Relaxed surfaces of AgGa2AsSe2 (I-4m2)

Miller indices refer to the conventional cell with roughly a = 4.0 Å, c = 18.4 Å. A slab's termination, or an adsorbate's site, needn't be the most stable one. Unless it was free, the lattice is the bulk crystal's, which may come from another functional.

A (001) slab (4 Ag, 4 As, 8 Ga and 8 Se atoms), relaxed in r2SCAN:
24
Lattice="5.6343 0 0 0 5.6343 0 0 0 32.708" pbc="T T F"
Ag 0 0 8.389
Se 3.971 1.663 8.913
Se 1.663 3.971 8.913
Ga 2.817 0 10.353
Ga 0 2.817 10.353
As 1.379 1.379 11.778
As 4.255 4.255 11.778
Ga 2.817 2.817 13.146
Ga 0 0 13.229
Se 4.21 1.425 14.614
Se 1.425 4.21 14.614
Ag 2.817 0 16.354
Ag 0 2.817 16.354
Se 1.392 1.392 18.094
Se 4.242 4.242 18.094
Ga 2.817 2.817 19.479
Ga 0 0 19.562
As 4.196 1.438 20.93
As 1.438 4.196 20.93
Ga 2.817 0 22.355
Ga 0 2.817 22.355
Se 1.154 1.154 23.795
Se 4.48 4.48 23.795
Ag 2.817 2.817 24.319

A (001) slab (2 Ag, 2 As, 4 Ga and 4 Se atoms), relaxed in r2SCAN with the first 6 atoms held:
12
Lattice="3.984 0 0 0 3.984 0 0 0 30.9684" pbc="T T F"
Ga 1.992 1.992 11.449
Se 0 1.992 12.875
Ag 0 0 14.614
Se 1.992 0 16.354
Ga 1.992 1.992 17.78
As 0 1.992 19.191
Se 0 1.992 7.211
Ga 0 0 8.593
As 1.992 0 10.057
Ga 0 0 20.596
Se 1.992 0 22.068
Ag 1.992 1.992 23.715

A (116) slab (5 Ag, 5 As, 10 Ga and 10 Se atoms), relaxed in r2SCAN:
30
Lattice="5.6343 0 0 0 12.4588 0 0 0 22.9697" pbc="T T F"
Se 1.035 6.412 6.815
As 1.496 2.569 7.198
Se 1.61 11.063 7.401
Ag 0.473 8.715 7.781
Ga 0.385 0.594 7.935
Ga 0.191 4.512 7.85
Ag 2.418 6.85 8.979
Ga 2.719 2.543 9.347
Se 3.986 4.642 9.375
As 4.188 0.558 9.494
Se 4.13 8.935 9.502
Ga 2.82 10.983 9.511
Ga 5.586 0.626 11.501
Se 1.403 2.583 11.451
Ag 5.609 4.815 11.485
Se 1.403 7.046 11.518
Ga 5.586 9.004 11.468
As 1.348 11.044 11.485
Se 4.13 0.694 13.468
As 4.188 9.072 13.475
Ga 2.82 11.105 13.458
Se 3.986 4.987 13.595
Ga 2.719 7.087 13.623
Ag 2.418 2.78 13.991
Ga 0.385 9.036 15.034
Ga 0.191 5.118 15.12
Ag 0.473 0.914 15.189
Se 1.61 11.026 15.569
As 1.496 7.061 15.772
Se 1.035 3.218 16.154
